Relaxed crystal structures

Zr3N4 (I4/mmm), relaxed in PBE:
{"group": "I4/mmm", "cell": {"a": 4.501, "c": 9.135}, "sites": [["Zr", "2b", 0, 0, 0.5], ["Zr", "4d", 0, 0.5, 0.25], ["N", "4c", 0, 0.5, 0], ["N", "4e", 0, 0, 0.2644]]}

Zr3N4 (C2/m), relaxed in PBE:
{"group": "C2/m", "cell": {"a": 10.723, "b": 3.249, "c": 5.714, "beta": 105.73}, "sites": [["Zr", "2d", 0, 0.5, 0.5], ["Zr", "4i", 0.7275, 0, 0.2267], ["N", "4i", 0.1196, 0, 0.3913], ["N", "4i", 0.344, 0, 0.1602]]}

Zr3N4 (Fd-3m), relaxed in PBE:
{"group": "Fd-3m", "origin": 2, "cell": {"a": 9.161}, "sites": [["Zr", "8a", 0.125, 0.125, 0.125], ["Zr", "16d", 0.5, 0.5, 0.5], ["N", "32e", 0.2578, 0.2578, 0.2578]]}

Zr3N4 (P63/m), relaxed in PBE:
{"group": "P6_3/m", "cell": {"a": 8.681, "c": 3.246}, "sites": [["Zr", "6h", 0.4491, 0.1368, 0.25], ["N", "2c", "1/3", "2/3", 0.25], ["N", "6h", 0.3787, 0.3382, 0.25]]}

Zr3N4 (P63/m), relaxed in PBE:
{"group": "P6_3/m", "cell": {"a": 8.797, "c": 3.608}, "sites": [["Zr", "6h", 0.1496, 0.7438, 0.25], ["N", "2c", "1/3", "2/3", 0.25], ["N", "6h", 0.326, 0.0107, 0.25]]}

Zr3N4 (I-43d), relaxed in PBE:
{"group": "I-43d", "cell": {"a": 7.659}, "sites": [["Zr", "12a", 0.375, 0, 0.25], ["N", "16c", -0.0251, -0.0251, -0.0251]]}

Zr3N4 (P63), relaxed in PBE:
{"group": "P6_3", "cell": {"a": 8.683, "c": 3.267}, "sites": [["Zr", "6c", 0.4484, 0.1357, 0.25], ["N", "2b", "1/3", "2/3", 0.3219], ["N", "6c", 0.3781, 0.3378, 0.2667]]}

Zr3N4 (C2/m), relaxed in PBE:
{"group": "C2/m", "cell": {"a": 11.797, "b": 3.533, "c": 5.415, "beta": 107.3}, "sites": [["Zr", "2a", 0, 0, 0], ["Zr", "4i", 0.6371, 0, 0.5138], ["N", "4i", 0.4584, 0, 0.2197], ["N", "4i", 0.1661, 0, 0.3285]]}

Zr3N4 (P21/m), relaxed in PBE:
{"group": "P2_1/m", "cell": {"a": 8.87, "b": 3.658, "c": 8.179, "beta": 120.1}, "sites": [["Zr", "2e", 0.2842, 0.25, 0.166], ["Zr", "2e", 0.349, 0.25, 0.8105], ["Zr", "2e", 0.9228, 0.25, 0.6238], ["N", "2e", 0.1548, 0.25, 0.8796], ["N", "2e", 0.518, 0.25, 0.1576], ["N", "2e", 0.1433, 0.25, 0.5262], ["N", "2e", 0.7554, 0.25, 0.7388]]}

Zr3N4 (R-3), relaxed in PBE:
{"group": "R-3", "cell": {"a": 9.448, "c": 9.878}, "sites": [["Zr", "18f", 0.1932, -0.0133, 0.1351], ["N", "18f", 0.2639, 0.2438, 0.0793], ["N", "6c", 0, 0, 0.2188]]}
